Relaxed crystal structures

Zr2TcFe (Fm-3m), relaxed in r2SCAN:
{"group": "Fm-3m", "cell": {"a": 6.504}, "sites": [["Zr", "8c", 0.25, 0.25, 0.25], ["Tc", "4a", 0, 0, 0], ["Fe", "4b", 0.5, 0.5, 0.5]]}

MnFe2P (Fm-3m), relaxed in r2SCAN:
{"group": "Fm-3m", "cell": {"a": 5.549}, "sites": [["Fe", "8c", 0.25, 0.25, 0.25], ["Mn", "4a", 0, 0, 0], ["P", "4b", 0.5, 0.5, 0.5]]}

TiFe2P (Fm-3m), relaxed in r2SCAN:
{"group": "Fm-3m", "cell": {"a": 5.637}, "sites": [["Fe", "8c", 0.25, 0.25, 0.25], ["Ti", "4a", 0, 0, 0], ["P", "4b", 0.5, 0.5, 0.5]]}

Ru2FeSn (Fm-3m), relaxed in r2SCAN:
{"group": "Fm-3m", "cell": {"a": 6.184}, "sites": [["Ru", "8c", 0.25, 0.25, 0.25], ["Sn", "4a", 0, 0, 0], ["Fe", "4b", 0.5, 0.5, 0.5]]}

LiFeH2 (R-3m), relaxed in r2SCAN:
{"group": "R-3m", "cell": {"a": 3.854, "c": 7.1}, "sites": [["Li", "3a", 0, 0, 0], ["Fe", "3b", 0, 0, 0.5], ["H", "6c", 0, 0, 0.2569]]}

Ru2FeSi (Fm-3m), relaxed in r2SCAN:
{"group": "Fm-3m", "cell": {"a": 5.872}, "sites": [["Ru", "8c", 0.25, 0.25, 0.25], ["Si", "4a", 0, 0, 0], ["Fe", "4b", 0.5, 0.5, 0.5]]}

Ru2FeSi (Fm-3m), relaxed in PBE:
{"group": "Fm-3m", "cell": {"a": 5.904}, "sites": [["Ru", "8c", 0.25, 0.25, 0.25], ["Si", "4a", 0, 0, 0], ["Fe", "4b", 0.5, 0.5, 0.5]]}
